Relaxed structures: I4/mmm In(001) on Pm-3m SrMg(100)

8 cells of In(001) on 5 of SrMg(100), with [1-10] along [012]; the film is strained by −0.1% and −0.1% in the plane and +0.5% along its normal. The learned potential PET-MAD placed the film on the substrate, for up to three pairs of terminations. DFT then relaxed up to 6 Å on each side of the interface, with the rest of the substrate held and the rest of the film rigid, and the same atoms of each slab alone.

The interface (In40Mg15Sr15), relaxed in r2SCAN+rVV10:
70
Lattice="4.1791 8.3582 0 -8.3582 4.1791 0 0 0 34.56" pbc="T T F"
Sr -0.002 0.006 6.584
Sr -4.181 4.185 6.584
Sr -0.002 4.185 6.584
Sr -4.182 8.364 6.584
Sr -0.002 8.364 6.584
Mg -2.09 2.093 8.653
Mg -6.269 6.272 8.653
Mg -2.09 6.272 8.653
Mg 2.089 6.272 8.653
Mg -2.09 10.451 8.653
Sr -4.182 4.179 10.713
Sr -0.003 4.179 10.713
Sr -4.182 8.358 10.713
Sr -0.003 8.358 10.713
Sr 4.176 8.358 10.713
Mg -2.064 2.239 12.685
Mg 2.026 6.134 12.756
Mg -6.205 6.115 12.99
Mg -2.071 6.249 12.954
Mg -2.136 10.585 12.997
Sr 0.085 8.5 14.579
Sr 3.881 8.325 14.676
Sr 0.084 4.059 15.02
Sr -3.811 4.165 15.161
Sr -4.385 8.327 15.188
Mg -2.195 10.703 16.365
Mg -1.65 6.56 16.566
Mg -6.495 5.609 16.747
Mg 1.67 6.742 17.137
Mg -2.043 1.637 17.211
In -0.505 8.802 17.911
In 1.78 4.005 18.148
In -4.023 6.292 18.138
In -4.197 12.297 18.225
In -1.416 4.237 18.327
In -3.661 9.361 18.536
In -4.655 3.382 18.58
In -1.602 6.855 20.144
In -6.46 5.8 20.25
In -1.042 1.827 20.518
In 2.741 6.829 20.695
In 0.395 9.054 20.729
In 0.424 4.734 20.779
In -2.359 11.162 20.937
In -3.302 4.271 21.142
In -4.332 7.809 21.064
In -0.184 0.133 23.262
In -4.363 2.223 23.262
In -1.229 3.267 23.262
In 1.906 4.312 23.262
In -5.408 5.357 23.262
In -2.273 6.402 23.262
In 0.861 7.447 23.262
In -3.318 9.536 23.262
In -2.272 1.173 25.631
In 0.862 2.217 25.631
In -6.452 3.262 25.631
In -3.317 4.307 25.631
In -0.183 5.352 25.631
In 2.952 6.396 25.631
In -4.362 7.441 25.631
In -1.228 8.486 25.631
In -0.183 0.132 28
In -4.362 2.221 28
In -1.227 3.266 28
In 1.907 4.311 28
In -5.407 5.356 28
In -2.272 6.4 28
In 0.862 7.445 28
In -3.317 9.535 28

The strained slab of I4/mmm In(001) alone (In40), relaxed in r2SCAN+rVV10:
40
Lattice="4.1791 8.3582 0 -8.3582 4.1791 0 0 0 23.04" pbc="T T F"
In -0.173 0.113 6.734
In -4.352 2.203 6.734
In -1.218 3.248 6.734
In 1.916 4.292 6.734
In -5.397 5.337 6.734
In -2.263 6.382 6.734
In 0.872 7.427 6.734
In -3.307 9.516 6.734
In -2.263 1.156 9.129
In 0.871 2.201 9.129
In -6.442 3.245 9.129
In -3.308 4.29 9.129
In -0.173 5.335 9.129
In 2.961 6.38 9.129
In -4.352 7.425 9.129
In -1.218 8.469 9.129
In -0.173 0.112 11.505
In -4.352 2.201 11.505
In -1.218 3.246 11.505
In 1.917 4.291 11.505
In -5.397 5.336 11.505
In -2.262 6.38 11.505
In 0.872 7.425 11.505
In -3.307 9.515 11.505
In -2.261 1.151 13.874
In 0.873 2.196 13.874
In -6.44 3.241 13.874
In -3.306 4.286 13.874
In -0.172 5.33 13.874
In 2.963 6.375 13.874
In -4.351 7.42 13.874
In -1.216 8.465 13.874
In -0.172 0.111 16.243
In -4.351 2.2 16.243
In -1.216 3.245 16.243
In 1.918 4.29 16.243
In -5.395 5.334 16.243
In -2.261 6.379 16.243
In 0.873 7.424 16.243
In -3.306 9.514 16.243

The interface (In40Mg15Sr15), relaxed in r2SCAN+rVV10:
70
Lattice="4.1791 8.3582 0 -8.3582 4.1791 0 0 0 35.84" pbc="T T F"
Mg -2.09 2.089 6.781
Mg -6.269 6.268 6.781
Mg -2.09 6.268 6.781
Mg 2.089 6.268 6.781
Mg -2.09 10.447 6.781
Sr 0 0 8.824
Sr -4.179 4.179 8.824
Sr 0 4.179 8.824
Sr -4.179 8.358 8.824
Sr 0 8.358 8.824
Mg -2.086 2.092 10.914
Mg -6.265 6.272 10.914
Mg -2.086 6.271 10.914
Mg 2.093 6.271 10.914
Mg -2.086 10.451 10.914
Sr -4.216 4.2 13.049
Sr 0.047 4.204 13.007
Sr 4.132 8.332 12.972
Sr -4.131 8.363 12.981
Sr 0.001 8.391 13.107
Mg -6.338 6.283 14.922
Mg -2.06 2.279 15.056
Mg -1.964 6.103 15.17
Mg 2.079 6.253 15.207
Mg -2.163 10.481 15.213
Sr -4.302 8.081 16.927
Sr 0.03 0.34 16.991
Sr 0.022 8.4 17.327
Sr -4.111 3.989 17.435
Sr 0.089 4.308 17.698
In -2.613 10.42 18.626
In 2.549 6.423 18.661
In -6.156 6.006 19.125
In -2.338 6.457 19.098
In -1.881 2.095 19.307
In -4.623 8.352 20.271
In -8.311 4.21 20.406
In -0.366 9.945 20.463
In 0.274 6.815 20.619
In -4.098 4.978 21.383
In -1.171 4.286 21.475
In -6.912 6.756 22.006
In -2.207 7.909 22.011
In -2.209 1.119 22.335
In 2.746 6.162 22.252
In -2.187 11.362 22.326
In -1.16 3.148 24.462
In 1.974 4.192 24.462
In -5.339 5.237 24.462
In -2.205 6.282 24.462
In 0.929 7.327 24.462
In 4.064 8.371 24.462
In -3.25 9.416 24.462
In -0.115 10.461 24.462
In 0.93 2.097 26.831
In -3.249 4.187 26.831
In -0.114 5.232 26.831
In 3.02 6.277 26.831
In -4.293 7.321 26.831
In -1.159 8.366 26.831
In 1.975 9.411 26.831
In -2.204 11.5 26.831
In -1.159 3.146 29.2
In 1.975 4.191 29.2
In -5.338 5.236 29.2
In -2.204 6.28 29.2
In 0.931 7.325 29.2
In 4.065 8.37 29.2
In -3.248 9.415 29.2
In -0.114 10.46 29.2
